Relaxed surfaces of VGaO4H2 (C2/m)

Miller indices refer to the conventional cell with roughly a = 9.3 Å, b = 3.0 Å, c = 5.3 Å, beta = 102.4°. A slab's termination, or an adsorbate's site, needn't be the most stable one. Unless it was free, the lattice is the bulk crystal's, which may come from another functional.

A (100) slab (6 Ga, 12 H, 24 O and 6 V atoms), relaxed in r2SCAN+rVV10:
48
Lattice="2.9854 0 0 0 10.5542 0 0 0 27.7223" pbc="T T F"
H 0 3.277 7.342
H 0 8.554 7.342
O 0 3.481 8.281
O 0 8.759 8.281
O 1.493 0.992 8.439
O 1.493 6.269 8.439
V 0 0.054 9.293
V 0 5.331 9.293
Ga 1.493 2.64 9.411
Ga 1.493 7.917 9.411
O 1.493 4.35 10.255
O 1.493 9.627 10.255
O 0 1.825 10.42
O 0 7.102 10.42
H 0 1.883 11.442
H 0 7.16 11.442
H 1.493 4.42 11.788
H 1.493 9.697 11.788
O 1.493 4.487 12.81
O 1.493 9.764 12.81
O 0 1.961 12.937
O 0 7.238 12.937
V 1.493 1.021 13.861
Ga 0 3.659 13.861
V 1.493 6.298 13.861
Ga 0 8.936 13.861
O 0 0.081 14.786
O 0 5.358 14.786
O 1.493 2.832 14.912
O 1.493 8.109 14.912
H 1.493 2.898 15.934
H 1.493 8.176 15.934
H 0 0.158 16.28
H 0 5.435 16.28
O 0 0.216 17.302
O 0 5.493 17.302
O 1.493 2.969 17.467
O 1.493 8.246 17.467
Ga 1.493 4.678 18.311
Ga 1.493 9.955 18.311
V 0 1.987 18.429
V 0 7.265 18.43
O 1.493 1.049 19.283
O 1.493 6.326 19.283
O 0 3.837 19.442
O 0 9.114 19.442
H 0 4.041 20.38
H 0 9.319 20.38
